Relaxed surfaces of MnBaO2 (I-42d)

Miller indices refer to the conventional cell with roughly a = 6.0 Å, c = 7.7 Å. A slab's termination, or an adsorbate's site, needn't be the most stable one. Unless it was free, the lattice is the bulk crystal's, which may come from another functional.

A (110) slab (6 Ba, 6 Mn and 12 O atoms), relaxed in r2SCAN:
24
Lattice="5.618 0 0 -0.6925 5.5751 0 0 0 26.9818" pbc="T T F"
O 2.204 4.688 8.01
Ba 4.739 5.453 7.999
Mn 2.676 2.927 8.481
O 4.257 1.9 8.802
O 1.575 2.461 10.061
Ba 2.727 0.083 10.347
Mn 5.234 2.784 10.349
O 4.618 4.73 10.482
O 4.865 1.876 12.119
Mn 4.846 5.556 12.374
Ba 2.423 2.837 12.49
O 1.112 5.034 12.879
O 3.922 5.035 14.103
Ba 5.232 2.84 14.492
Mn 2.038 5.557 14.608
O 2.054 1.875 14.865
O 1.808 4.731 16.499
Ba 5.538 0.088 16.633
Mn 2.425 2.787 16.633
O 4.383 2.461 16.922
O 1.448 1.905 18.182
Mn -0.135 2.931 18.501
O 5.009 4.692 18.971
Ba 1.931 5.455 18.981
